Relaxed point defects in In3AlAs4 (P-43m)

Each is one defect in a periodic cell, named by the atoms that it adds and removes. Nearby atoms may have rearranged, and its site needn't be the most stable one. Unless it was free, the lattice is the bulk crystal's, which may come from another functional.

One interstitial S atom (Al6As24In18S, charge +2), loosely relaxed in r2SCAN+rVV10:
49
Lattice="-5.9717 -5.9717 5.9717 -5.9717 5.9717 5.9717 -5.9717 0 -11.9433" pbc="T T T"
As -7.202 1.307 -7.579
In -8.964 -2.928 -5.981
Al -5.878 -0.064 -5.988
In -9.035 1.92 -5.983
S -9.435 4.332 -5.436
As -7.38 -1.403 -4.559
As -4.536 1.413 -4.551
As -10.514 -4.43 -4.509
As -10.759 1.101 -4.335
In -14.773 0.185 -3.081
In -6.036 2.976 -3.102
In -11.833 3.152 -3.065
In -5.93 -2.902 -2.974
In -11.942 -2.806 -3.04
In -2.948 0.041 -2.97
In -8.895 -0.097 -2.877
As -13.313 1.619 -1.497
As -10.529 -1.423 -1.355
As -4.509 -1.36 -1.425
As -7.392 1.477 -1.449
As -10.367 4.56 -1.434
As -7.331 -4.395 -1.338
Al -11.861 0.218 -0.122
Al -5.972 0.038 -0.019
In -8.966 -2.95 0.082
In -8.853 3.023 0.059
As -7.408 -1.354 1.415
As -13.324 -1.076 1.43
As -4.548 1.434 1.435
As -10.487 1.52 1.441
As -7.302 4.579 1.513
In -5.963 -2.904 2.934
In -2.944 -0.055 2.866
In -8.951 0.053 2.962
In -14.909 0.253 3.125
In -5.901 2.956 3.066
As -10.613 -1.367 4.422
As -7.435 -4.394 4.495
As -4.516 -1.386 4.5
As -7.403 1.439 4.559
In -9.13 -2.973 5.874
Al -6.09 -0.125 5.922
In -8.968 3.008 5.936
Al -6.039 -5.747 5.969
Al -11.928 0.035 5.977
As -7.549 -1.482 7.331
As -7.341 4.568 7.277
As -10.511 1.478 7.389
As -10.481 -1.108 10.468

One interstitial S atom (Al6As24In18S, charge -1, atomic moments summing to 0.6 μB), loosely relaxed in r2SCAN+rVV10:
49
Lattice="-5.9717 -5.9717 5.9717 -5.9717 5.9717 5.9717 -5.9717 0 -11.9433" pbc="T T T"
In -8.945 -0.023 -8.915
As -7.369 1.552 -7.528
As -10.523 -1.42 -7.336
Al -5.811 0.244 -6.171
In -8.94 2.986 -5.97
In -8.921 -2.972 -5.913
Al -11.969 0.022 -5.937
As -10.732 -4.739 -4.79
As -7.195 -1.125 -4.773
As -13.37 -1.406 -4.52
As -10.503 1.44 -4.534
S -8.569 -3.213 -3.391
In -11.799 -2.986 -3.136
In -8.867 -0.023 -3.067
In -6.054 -2.974 -3.04
In -3.089 -0.019 -3.035
In -11.921 3.01 -2.98
In -14.897 -0.009 -2.889
As -10.458 -1.412 -1.45
As -10.432 4.635 -1.529
As -4.627 -1.439 -1.433
As -7.403 1.438 -1.428
As -13.327 1.452 -1.382
In -8.788 -2.984 -0.087
Al -11.9 -0.022 -0.014
Al -5.983 0.023 0.027
In -8.993 3 -0.038
As -10.442 -4.414 1.371
As -13.349 -1.411 1.417
As -10.535 1.44 1.425
As -4.509 1.4 1.444
As -7.38 -1.405 1.475
As -7.458 4.403 1.55
In -14.852 0.165 2.893
In -11.938 -2.974 2.995
In -5.98 -2.995 3.046
In -9.009 -0.013 3.003
In -5.97 2.866 3.03
As -7.479 -4.605 4.497
As -4.578 4.477 4.533
As -10.499 -1.476 4.606
As -7.457 1.393 4.577
As -13.147 1.241 4.756
Al -6.193 5.77 5.894
In -8.912 -3.015 5.998
In -9.1 2.898 5.961
Al -11.909 -0.199 6.203
As -7.542 4.406 7.412
As -10.527 1.361 7.515

One interstitial S atom (Al6As24In18S, charge +1, atomic moments summing to 0.6 μB), loosely relaxed in r2SCAN+rVV10:
49
Lattice="-5.9717 -5.9717 5.9717 -5.9717 5.9717 5.9717 -5.9717 0 -11.9433" pbc="T T T"
As -7.424 1.415 -7.488
In -8.779 -2.76 -6.07
Al -5.947 0.074 -6.049
In -8.975 2.939 -6.001
S -11.463 -4.242 -5.463
As -10.534 1.407 -4.565
As -4.574 1.495 -4.626
As -7.285 -1.306 -4.513
As -9.898 -3.98 -3.907
In -3.148 -0.086 -3.156
In -6.004 -3.003 -2.956
In -8.965 0.027 -3.005
In -11.986 2.927 -3.013
In -12.027 -2.735 -2.777
As -7.405 1.434 -1.458
As -4.578 -1.442 -1.442
As -13.426 1.403 -1.419
As -10.576 4.484 -1.44
As -10.465 -1.281 -1.294
In -8.909 -2.966 0.002
Al -5.991 0.001 -0.033
In -8.972 2.949 -0.022
Al -11.973 0.081 0.081
As -13.376 -1.474 1.391
As -7.381 -1.412 1.435
As -4.565 1.434 1.365
As -7.427 4.506 1.389
As -10.52 1.465 1.477
In -3.038 0.002 2.896
In -6.009 2.938 2.936
In -11.934 -2.984 2.99
In -6.018 -3.026 2.993
In -8.974 -0.021 2.973
In -14.844 -0.18 3.087
As -7.591 -4.643 4.345
As -10.509 -1.434 4.54
As -4.568 -1.416 4.499
As -7.42 1.405 4.523
As -4.553 4.468 4.484
As -13.362 1.389 4.58
Al -6.235 5.734 5.71
In -8.942 -3.027 5.923
In -9.013 2.932 5.93
Al -11.936 -0.03 5.988
Al -5.991 -0.006 5.955
As -7.436 -1.417 7.387
As -10.555 1.426 7.4
As -7.47 4.46 7.385
In -9.017 0.003 8.932

One interstitial Cu atom (Al6As24CuIn18, charge -1), relaxed in r2SCAN+rVV10:
49
Lattice="-5.9717 -5.9717 5.9717 -5.9717 5.9717 5.9717 -5.9717 0 -11.9433" pbc="T T T"
As -7.381 1.465 -7.478
As -10.501 4.519 -7.404
In -8.935 -2.77 -6.006
Al -11.95 0.034 -5.957
Al -5.968 0.123 -5.973
In -8.938 2.952 -5.977
As -10.467 -4.585 -4.589
As -13.332 -1.447 -4.558
As -7.388 -1.236 -4.542
As -10.516 1.443 -4.523
In -11.854 -2.983 -3.027
In -14.889 -0.04 -2.979
In -11.985 3.004 -3.03
In -3.106 -0.081 -2.915
In -8.955 0.075 -2.927
As -4.795 -1.611 -1.632
As -10.501 -1.419 -1.418
As -13.367 1.428 -1.446
As -7.358 1.467 -1.404
As -10.6 4.488 -1.357
Al -5.897 -0.049 -0.066
In -8.911 -2.926 0.034
In -8.883 3.026 0.027
Al -11.859 0.072 0.08
Cu -14.007 0.98 0.98
As -10.457 -4.496 1.423
As -13.388 -1.455 1.44
As -1.478 -1.43 1.378
As -10.295 1.392 1.445
As -4.533 1.434 1.395
As -7.325 -1.413 1.451
As -7.389 4.577 1.496
In -12.467 2.443 2.449
In -5.975 -3.057 2.965
In -11.903 -2.988 2.99
In -2.99 0.013 2.954
In -5.971 2.963 2.978
In -8.847 -0.025 3.057
In -14.93 -0.052 3.206
As -7.433 -4.588 4.521
As -4.613 -1.384 4.485
As -10.496 -1.413 4.562
As -7.393 1.483 4.601
As -13.346 1.396 4.714
In -9.079 3.081 5.871
In -8.931 -2.987 5.958
Al -5.981 5.958 5.953
Al -11.891 -0.01 6.069
As -10.428 1.425 7.42

One interstitial Cu atom (Al12As48CuIn36, charge +1), relaxed in r2SCAN+rVV10:
97
Lattice="5.9717 11.9433 5.9717 5.9717 5.9717 -11.9433 -5.9717 11.9433 -5.9717" pbc="T T T"
As 1.421 19.348 -16.487
In 2.99 17.921 -14.859
As 4.528 13.361 -13.358
As 1.417 16.47 -13.369
As 4.553 25.319 -13.351
In 2.986 14.93 -11.927
Al 0.006 17.907 -11.934
Al 5.974 17.91 -11.931
In 2.989 20.9 -11.929
Al 5.975 23.873 -11.938
As 4.538 10.513 -10.529
As 1.424 13.356 -10.513
As -1.455 16.495 -10.521
As 4.541 16.489 -10.507
As 1.424 19.346 -10.515
As 4.542 22.462 -10.508
As 7.385 25.311 -10.505
In 5.973 14.931 -8.953
In 0.028 14.966 -8.986
In 2.984 17.919 -8.958
In 8.948 17.923 -8.955
In 5.968 20.894 -8.958
In 2.983 23.891 -8.96
In 5.957 26.866 -8.955
In 5.949 8.993 -8.92
In 2.999 11.945 -8.949
As 4.55 7.382 -7.4
As 1.433 10.509 -7.412
As 7.426 10.529 -7.396
As -1.42 13.372 -7.401
As 4.553 13.372 -7.395
As 1.434 16.49 -7.386
As 7.402 16.49 -7.404
As 4.548 19.336 -7.399
As 1.432 22.462 -7.408
As 7.4 22.456 -7.408
As 4.545 25.307 -7.397
In 3.001 8.963 -5.979
Cu -2.978 11.935 -5.968
Al 0.035 11.936 -5.97
Al 5.972 11.938 -5.969
In 2.998 14.925 -5.969
In 8.948 14.928 -5.972
In -2.985 14.995 -5.972
Al -0.001 17.916 -5.968
Al 5.973 17.907 -5.972
Al 11.912 17.908 -5.97
In 2.988 20.897 -5.992
In 8.952 20.894 -5.981
Al 5.973 23.876 -5.979
As 1.428 7.406 -4.568
As 1.444 19.341 -4.555
As 7.399 19.342 -4.554
As 4.553 22.441 -4.554
As -1.423 10.51 -4.535
As 4.543 10.518 -4.54
As 1.427 13.381 -4.543
As 7.397 13.37 -4.55
As -1.417 16.496 -4.523
As 4.545 16.487 -4.543
As 10.507 16.48 -4.539
In 2.988 23.89 -3.058
In 2.985 5.993 -2.982
In 5.974 8.959 -2.985
In 2.997 11.955 -2.989
In 0.014 14.933 -2.977
In 5.971 14.924 -2.991
In 2.989 17.907 -2.99
In 8.952 17.916 -2.992
In -0.029 20.867 -3.023
In 5.983 20.894 -2.993
In 0.033 8.92 -2.943
As 1.415 4.552 -1.451
As 4.551 7.405 -1.424
As 1.438 10.534 -1.43
As -1.407 13.387 -1.413
As 4.551 13.374 -1.425
As 1.438 16.492 -1.427
As 7.4 16.487 -1.441
As 4.563 19.333 -1.443
As 1.427 22.458 -1.437
Al 0.006 5.971 0.003
In 2.988 8.952 0
Al 5.974 11.937 -0.008
In 2.987 14.922 -0.004
In 8.956 14.926 -0.019
Al 5.974 17.9 -0.004
In 2.989 20.831 -0.004
As 1.424 7.408 1.426
As 4.535 10.533 1.428
As 1.426 13.377 1.424
As 7.383 13.389 1.413
As 4.535 16.489 1.421
In 2.991 5.994 2.986
In 5.957 14.931 2.978
In 2.985 17.907 2.984
As 4.548 13.374 4.539

One interstitial Mg atom (Al6As24In18Mg), relaxed in r2SCAN+rVV10:
49
Lattice="-5.9717 -5.9717 5.9717 -5.9717 5.9717 5.9717 -5.9717 0 -11.9433" pbc="T T T"
As -7.371 1.413 -7.377
As -10.521 4.517 -7.375
In -9.191 -2.752 -6.275
In -8.923 2.997 -5.957
Al -6.042 -0.09 -5.896
As -10.34 -4.566 -4.574
As -10.484 1.398 -4.55
As -4.556 1.401 -4.559
As -7.409 -1.634 -4.517
As -13.354 -1.428 -4.538
As -13.294 4.558 -4.477
In -11.911 -3.094 -3.076
In -8.933 -0.094 -3.027
In -2.894 0.109 -2.991
In -11.99 2.843 -2.963
In -5.618 -2.745 -2.721
As -10.45 -1.605 -1.539
As -7.424 1.42 -1.482
As -13.419 1.363 -1.341
As -4.312 -1.113 -1.168
As -10.691 4.286 -1.232
In -8.915 -3.117 -0.092
Al -11.806 -0.151 -0.149
Al -17.84 0.005 0.025
Al -6.008 0.103 0.062
In -8.949 2.866 0.081
As -7.461 -1.443 1.345
As -13.386 -1.34 1.436
As -10.615 1.368 1.443
As -4.559 1.546 1.437
As -7.42 4.57 1.403
Mg -13.457 1.553 1.548
In -11.961 -2.97 2.94
In -6 -2.95 2.9
In -2.953 0.106 2.909
In -8.999 -0.045 2.961
In -6.003 3.042 3.004
In -15.166 -0.239 3.236
As -4.748 -1.158 4.309
As -13.313 1.395 4.366
As -10.518 -1.463 4.525
As -7.491 1.48 4.508
As -7.303 -4.486 4.568
In -8.937 -2.959 5.948
Al -11.938 -0.003 5.911
Al -6.056 0.087 5.956
In -8.915 3.037 6.047
As -10.508 1.424 7.386
In -8.977 -0.046 8.976

One interstitial Mg atom (Al12As48In36Mg, charge +2), relaxed in r2SCAN+rVV10:
97
Lattice="5.9717 11.9433 5.9717 5.9717 5.9717 -11.9433 -5.9717 11.9433 -5.9717" pbc="T T T"
As 1.404 19.368 -16.472
In 2.984 17.923 -14.781
As 4.527 13.358 -13.355
As 1.402 16.458 -13.342
As 4.574 19.366 -13.333
As 4.549 25.318 -13.348
Al 5.973 11.947 -11.929
In 2.99 14.921 -11.92
Al -0.001 17.916 -11.927
Al 5.975 17.898 -11.921
In 2.982 20.901 -11.917
Al 5.966 23.858 -11.945
As 4.534 10.514 -10.527
As 1.423 13.356 -10.514
As -1.458 16.5 -10.523
As 4.535 16.485 -10.506
As 1.421 19.341 -10.512
As 4.538 22.46 -10.505
As 7.368 25.287 -10.494
In 0.012 8.954 -8.961
In 3.003 11.955 -8.953
In 5.969 14.928 -8.953
In 0.055 14.997 -9.018
In 2.987 17.922 -8.957
In 8.935 17.918 -8.959
In 5.967 20.893 -8.958
In 2.982 23.894 -8.959
In 8.959 23.872 -8.951
In 5.956 26.868 -8.954
In 5.918 9.024 -8.889
In 8.951 11.975 -8.95
As 4.547 7.383 -7.399
As 1.455 10.503 -7.417
As 7.425 10.528 -7.389
As -1.402 13.392 -7.413
As 4.559 13.364 -7.397
As 1.438 16.487 -7.39
As 7.395 16.489 -7.404
As 4.551 19.335 -7.401
As 10.499 19.353 -7.411
As 1.43 22.459 -7.411
As 7.398 22.455 -7.407
As 4.545 25.311 -7.397
In 3.007 8.957 -5.969
Mg -2.985 11.944 -5.972
Al 0.102 11.934 -5.965
Al 5.976 11.938 -5.963
In 3.009 14.923 -5.979
In 8.936 14.927 -5.974
In -2.986 15.077 -5.973
Al 0.004 17.918 -5.98
Al 5.968 17.905 -5.972
Al 11.845 17.904 -5.973
In 2.986 20.893 -6.003
In 8.942 20.898 -5.972
Al 5.978 23.882 -5.987
As 1.425 7.406 -4.566
As 1.445 19.337 -4.562
As 7.391 19.344 -4.554
As 4.564 22.434 -4.572
As -1.411 10.493 -4.514
As 4.547 10.514 -4.544
As 1.447 13.387 -4.535
As 7.395 13.372 -4.544
As -1.406 16.521 -4.51
As 4.545 16.483 -4.544
As 10.488 16.476 -4.529
In -0.062 20.834 -3.055
In 2.986 23.898 -3.132
In 2.99 6.004 -2.988
In 5.971 8.956 -2.985
In 3.006 11.945 -2.988
In 0.011 14.927 -2.98
In 5.97 14.923 -2.988
In 2.985 17.899 -2.996
In 8.94 17.928 -2.988
In 0.06 8.891 -2.914
As 1.401 4.578 -1.464
As 4.577 19.311 -1.452
As 1.411 22.438 -1.458
As 4.548 7.405 -1.423
As 1.437 10.534 -1.431
As 4.548 13.372 -1.427
As 1.435 16.486 -1.432
As 7.399 16.489 -1.441
In 2.986 8.955 -0.002
Al 5.966 11.927 -0.019
In 2.987 14.919 -0.002
In 8.959 14.933 -0.026
Al 5.98 17.887 0.006
In 2.988 20.753 -0.002
As 1.424 7.411 1.424
As 4.531 10.533 1.428
As 1.422 13.376 1.421
As 7.366 13.4 1.389
As 4.535 16.487 1.428
In 5.958 14.928 2.982

One interstitial Ag atom (AgAl12As48In36, charge +1), relaxed in r2SCAN+rVV10:
97
Lattice="5.9717 11.9433 5.9717 5.9717 5.9717 -11.9433 -5.9717 11.9433 -5.9717" pbc="T T T"
As 1.348 19.414 -16.426
In 2.986 17.93 -14.851
As 1.414 16.477 -13.365
As 4.527 13.35 -13.344
As 4.534 25.308 -13.349
Al 5.974 11.939 -11.928
In 2.992 14.938 -11.934
Al 0.005 17.921 -11.938
Al 5.972 17.914 -11.928
In 2.988 20.905 -11.924
Al 5.972 23.879 -11.936
As 4.518 10.526 -10.522
As 1.429 13.367 -10.528
As 7.392 13.382 -10.515
As -1.455 16.507 -10.534
As 4.54 16.494 -10.505
As 1.423 19.351 -10.512
As 7.395 19.355 -10.518
As 4.54 22.469 -10.505
As 7.381 25.317 -10.502
In 0.008 8.959 -8.963
In 8.949 11.958 -8.955
In 0.063 15.008 -9.027
In 2.993 17.933 -8.958
In 8.945 17.928 -8.954
In 5.969 20.903 -8.956
In 2.98 23.897 -8.957
In 8.952 23.885 -8.958
In 5.956 26.873 -8.952
In 5.895 9.045 -8.868
In 2.986 11.962 -8.946
In 5.97 14.935 -8.949
As 4.53 7.39 -7.385
As 1.436 10.513 -7.411
As 7.418 10.542 -7.373
As -1.363 13.427 -7.446
As 4.55 13.377 -7.391
As 1.447 16.499 -7.392
As 7.399 16.496 -7.403
As 4.552 19.347 -7.396
As 1.429 22.466 -7.406
As 7.398 22.463 -7.407
As 4.542 25.313 -7.397
In 2.989 8.97 -5.963
Ag -3.015 11.948 -5.959
Al 0.044 11.942 -5.964
Al 5.967 11.953 -5.955
In 2.998 14.932 -5.965
In 8.944 14.934 -5.97
In -2.988 15.005 -5.967
Al -0.002 17.911 -5.978
Al 5.972 17.913 -5.97
Al 11.897 17.912 -5.969
In 2.987 20.903 -5.99
In 8.946 20.899 -5.978
Al 5.97 23.883 -5.979
As 1.432 7.398 -4.558
As 1.445 19.329 -4.57
As 7.395 19.349 -4.552
As 4.552 22.447 -4.555
As -1.364 10.467 -4.479
As 4.539 10.524 -4.534
As 1.429 13.39 -4.536
As 7.394 13.383 -4.54
As -1.417 16.503 -4.52
As 4.544 16.495 -4.539
As 10.498 16.483 -4.532
In -0.077 20.82 -3.068
In 2.982 23.893 -3.06
In 2.99 5.987 -2.98
In 5.971 8.964 -2.983
In 2.995 11.961 -2.983
In 0.014 14.941 -2.971
In 5.97 14.934 -2.984
In 2.989 17.914 -2.986
In 8.946 17.924 -2.991
In 0.066 8.883 -2.9
As 1.355 22.406 -1.496
As 1.411 4.558 -1.449
As 4.548 7.406 -1.424
As 1.442 10.539 -1.421
As -1.408 13.395 -1.407
As 4.55 13.381 -1.421
As 1.437 16.5 -1.423
As 7.398 16.496 -1.436
As 4.563 19.339 -1.441
In 2.984 8.952 0
Al 5.972 11.942 -0.007
In 2.986 14.929 -0.001
In 8.953 14.93 -0.019
Al 5.971 17.907 -0.001
In 2.987 20.835 -0.004
As 4.524 10.537 1.421
As 7.379 13.396 1.413
As 4.531 16.498 1.423
In 5.953 14.939 2.977
As 4.541 13.383 4.538

One interstitial Cl atom (Al6As24ClIn18, charge -1), relaxed in r2SCAN+rVV10:
49
Lattice="-5.9717 -5.9717 5.9717 -5.9717 5.9717 5.9717 -5.9717 0 -11.9433" pbc="T T T"
As -7.405 1.404 -7.456
In -9.007 -2.971 -6.063
Al -6.015 0.013 -5.966
In -8.979 2.894 -6.009
As -10.607 -4.556 -4.564
As -10.528 1.389 -4.556
As -4.522 1.403 -4.577
As -7.429 -1.37 -4.542
In -11.946 2.985 -3.058
In -11.952 -2.974 -2.996
In -8.991 -0.02 -2.96
In -2.982 -0.023 -3.03
In -5.956 2.895 -2.993
As -13.417 1.432 -1.612
As -16.475 -1.421 -1.423
As -10.592 -1.392 -1.388
As -4.523 -1.382 -1.403
As -7.393 1.394 -1.427
As -10.576 4.484 -1.384
In -8.985 -2.97 -0.027
Al -5.978 0.004 0.026
Al -0.049 0.017 -0.031
In -8.901 2.981 -0.011
Al -12.063 0.084 0.098
As -13.409 -1.623 1.44
As -7.393 -1.458 1.416
Cl -13.398 1.424 1.43
As -4.545 1.444 1.425
As -7.367 4.521 1.436
As -10.352 1.43 1.456
In -2.986 -0.013 2.941
In -5.969 -3.008 2.952
In -14.986 -0.1 3.002
In -8.894 -0.032 3.001
In -11.878 3.001 3.006
In -5.952 2.985 3.012
As -7.423 -4.545 4.485
As -10.543 -1.429 4.51
As -4.593 -1.39 4.485
As -13.389 1.416 4.597
As -7.396 1.432 4.555
In -8.989 -2.999 5.911
Al -11.964 0.005 5.979
Al -5.999 -0.009 5.972
In -8.969 2.978 5.955
As -7.421 -1.476 7.345
As -10.519 1.416 7.368
As -7.413 4.537 7.355
In -8.974 -0.041 8.87

One interstitial Cl atom (Al6As24ClIn18, charge +1), loosely relaxed in r2SCAN+rVV10:
49
Lattice="-5.9717 -5.9717 5.9717 -5.9717 5.9717 5.9717 -5.9717 0 -11.9433" pbc="T T T"
As -7.43 1.426 -7.488
As -10.514 -1.47 -7.39
In -8.705 -2.767 -5.994
Al -5.939 0.105 -6.048
In -8.977 2.94 -5.997
Cl -11.538 -4.397 -5.489
As -10.528 1.407 -4.567
As -13.362 -1.458 -4.543
As -7.245 -1.261 -4.504
As -9.898 -3.966 -3.913
In -3.187 -0.09 -3.19
In -8.953 0.04 -3.003
In -11.971 2.923 -3.012
In -5.985 -2.964 -2.948
In -11.961 -2.738 -2.723
As -4.56 -1.433 -1.419
As -13.42 1.406 -1.427
As -7.4 1.443 -1.447
As -10.577 4.494 -1.435
As -10.451 -1.241 -1.273
In -8.892 -2.922 0.014
Al -5.985 0.009 -0.024
In -8.981 2.951 -0.021
Al -11.966 0.101 0.089
As -10.541 -4.438 1.325
As -13.374 -1.464 1.387
As -4.558 1.425 1.386
As -7.434 4.513 1.384
As -7.354 -1.406 1.456
As -10.525 1.48 1.492
In -3.052 -0.021 2.931
In -6.014 2.932 2.928
In -11.938 -2.979 2.991
In -5.992 -3.036 2.997
In -8.974 -0.018 2.974
In -14.862 -0.185 3.07
As -7.637 -4.621 4.305
As -10.513 -1.43 4.543
As -13.391 1.428 4.548
As -7.416 1.4 4.525
As -4.557 4.469 4.471
Al -6.373 5.629 5.585
In -8.955 -3.022 5.942
In -9.013 2.909 5.942
Al -11.964 -0.021 5.961
Al -5.984 -0.02 5.955
As -10.561 1.402 7.392
As -7.484 4.448 7.396
In -8.994 -0.014 8.914

One interstitial Cl atom (Al6As24ClIn18, atomic moments summing to 0.6 μB), loosely relaxed in r2SCAN+rVV10:
49
Lattice="-5.9717 -5.9717 5.9717 -5.9717 5.9717 5.9717 -5.9717 0 -11.9433" pbc="T T T"
As -7.439 1.439 -7.518
Al -5.938 0.127 -6.085
In -8.798 -2.806 -5.971
In -8.981 2.953 -6.007
Cl -11.447 -4.54 -5.435
As -7.251 -1.239 -4.568
As -10.534 1.409 -4.572
As -9.578 -3.686 -3.62
In -3.226 -0.089 -3.229
In -6.075 -2.967 -2.951
In -8.969 0.003 -3.014
In -11.989 2.936 -3.025
In -5.996 2.998 -3
In -11.919 -2.805 -2.818
As -7.416 1.431 -1.461
As -10.571 4.523 -1.478
As -4.595 -1.437 -1.447
As -13.42 1.427 -1.405
As -10.507 -1.234 -1.277
In -8.998 2.96 -0.052
In -8.887 -2.916 -0.04
Al -5.986 0.013 -0.029
Al -11.968 0.121 0.109
As -10.553 -4.413 1.291
As -13.407 -1.429 1.396
As -7.365 -1.403 1.443
As -4.553 1.42 1.376
As -7.444 4.484 1.393
As -10.537 1.51 1.505
In -3.051 -0.041 2.921
In -6.029 2.898 2.929
In -6.022 -3.055 2.996
In -8.998 -0.026 2.965
In -14.851 -0.075 3.083
As -7.675 -4.654 4.261
As -10.511 -1.463 4.548
As -4.57 -1.471 4.537
As -7.439 1.383 4.527
As -4.585 4.445 4.455
As -13.293 1.37 4.659
Al -6.374 5.674 5.577
In -8.924 -3.051 5.921
In -9.047 2.909 5.921
Al -11.894 -0.064 6.044
Al -5.992 -0.021 5.955
As -7.391 -1.466 7.39
As -10.517 1.389 7.442
As -7.505 4.437 7.359
In -8.96 -0.04 8.959

One interstitial B atom (Al6As24BIn18, charge +3), relaxed in r2SCAN+rVV10:
49
Lattice="-5.9717 -5.9717 5.9717 -5.9717 5.9717 5.9717 -5.9717 0 -11.9433" pbc="T T T"
As -7.383 1.42 -7.419
In -9.025 2.977 -6.051
In -8.972 -2.664 -5.988
Al -5.988 0.063 -5.913
As -10.228 -4.714 -4.714
As -13.314 -1.458 -4.581
As -7.347 -1.376 -4.473
As -10.514 1.419 -4.508
As -4.531 1.495 -4.549
In -11.895 3.1 -3.085
In -8.918 0.048 -2.966
In -3.011 0.014 -2.959
In -11.941 -2.942 -2.942
In -5.859 2.94 -2.855
As -10.405 -1.466 -1.461
As -4.563 -1.442 -1.452
As -7.414 1.463 -1.403
As -10.615 4.465 -1.29
As -13.511 1.294 -1.211
In -8.881 -2.96 0.048
Al -11.741 -0.021 -0.013
Al -5.954 -0.01 -0.022
In -8.92 2.987 0.071
B -14.443 0.431 0.437
As -13.517 -1.208 1.319
As -7.348 -1.416 1.447
As -1.466 -1.387 1.411
As -4.555 1.446 1.381
As -7.419 4.591 1.445
As -10.449 1.413 1.467
In -3.013 0.06 2.945
In -6.053 2.925 2.907
In -5.969 -3.031 2.971
In -8.902 -0.023 3.004
In -11.917 2.945 2.974
In -14.969 -0.03 3.315
As -4.616 4.45 4.445
As -7.394 -4.542 4.546
As -4.611 -1.348 4.462
As -10.497 -1.371 4.565
As -7.418 1.447 4.551
As -13.313 1.454 4.605
In -8.969 3.004 5.945
Al -5.964 5.907 5.88
In -8.957 -2.993 5.954
Al -11.911 0.011 6.035
Al -5.983 0.049 5.957
As -10.451 1.438 7.422
In -8.989 -0.117 8.924

One interstitial B atom (Al6As24BIn18, charge +1), loosely relaxed in r2SCAN+rVV10:
49
Lattice="-5.9717 -5.9717 5.9717 -5.9717 5.9717 5.9717 -5.9717 0 -11.9433" pbc="T T T"
As -7.349 1.379 -7.457
In -8.954 -2.826 -5.981
Al -5.952 0.008 -5.958
In -8.959 2.811 -5.977
As -10.379 -4.634 -4.649
As -7.376 -1.387 -4.508
As -10.553 1.371 -4.491
As -4.552 1.456 -4.544
In -11.888 -3.016 -3.038
In -3.001 -0.001 -3.002
In -8.947 -0.001 -2.942
In -11.978 2.964 -2.949
As -10.5 -1.463 -1.436
As -4.554 -1.412 -1.436
As -7.397 1.462 -1.435
As -10.534 4.494 -1.368
As -16.345 -1.331 -1.323
As -13.485 1.35 -1.339
In -8.943 -2.978 0.025
B -14.921 -0.026 -0.001
Al -11.875 0.001 -0.003
Al -5.971 0.025 -0.003
Al -0.07 -0.002 0.003
In -8.925 2.966 0.051
As -13.512 -1.333 1.32
As -7.389 -1.41 1.428
As -4.542 1.45 1.432
As -10.498 1.427 1.458
As -7.372 4.543 1.457
In -11.99 -2.943 2.937
In -2.986 0 2.944
In -5.97 -2.986 2.974
In -8.937 -0.001 3.001
In -11.938 2.983 2.988
In -5.915 3.025 3.029
In -14.944 -0.013 3.132
As -7.409 -4.541 4.509
As -10.541 -1.427 4.516
As -4.568 -1.382 4.503
As -7.383 1.456 4.541
As -13.355 1.449 4.572
In -8.991 -3.012 5.917
In -8.972 2.992 5.937
Al -11.943 -0.011 5.973
Al -5.992 0.005 5.961
As -7.378 -1.488 7.339
As -10.524 1.446 7.369
As -7.418 4.506 7.402
In -8.932 -0.011 8.814

One interstitial B atom (Al6As24BIn18, charge -1), loosely relaxed in r2SCAN+rVV10:
49
Lattice="-5.9717 -5.9717 5.9717 -5.9717 5.9717 5.9717 -5.9717 0 -11.9433" pbc="T T T"
In -9.042 -0.022 -8.817
As -7.36 1.5 -7.443
As -10.297 -1.588 -7.164
Al -11.81 0.022 -6.071
In -8.751 3.199 -5.982
Al -6.034 0.037 -5.945
As -10.398 1.571 -4.658
As -10.471 -4.619 -4.63
As -7.405 -1.437 -4.558
As -4.643 1.49 -4.49
In -11.92 -3.037 -3.174
In -11.91 3.15 -3.229
In -8.967 0.029 -3.095
In -3.041 0.053 -2.992
In -6.04 3.001 -2.845
In -6.004 -2.737 -2.743
As -13.579 1.585 -2.038
As -10.457 -1.534 -1.626
As -7.551 -4.47 -1.419
As -7.518 1.409 -1.369
As -4.516 -1.259 -1.259
As -10.667 4.422 -1.289
Al -12.049 0.11 -0.887
In -9.007 -2.935 0.108
Al -6.04 0.093 0.114
In -9.171 2.796 0.162
In -14.038 2.111 0.518
B -12.399 0.518 1.073
As -1.484 -1.25 1.356
As -7.551 4.506 1.425
As -7.461 -1.351 1.526
As -4.565 1.462 1.529
As -13.332 -1.222 1.702
As -10.728 1.414 1.837
In -6.025 3.048 3.002
In -5.894 -2.803 3.083
In -15.166 -0.056 3.167
In -9.01 -0.014 3.171
As -7.398 -4.481 4.449
As -7.391 1.471 4.591
As -10.575 -1.457 4.698
Al -5.981 -5.914 5.861
In -8.942 -3.056 6.005
Al -12.132 0.025 5.952
In -8.966 3.007 6.029
As -7.366 -1.401 7.289
As -10.72 1.513 7.31
In -9.155 -0.053 8.651
As -10.488 -1.39 10.468
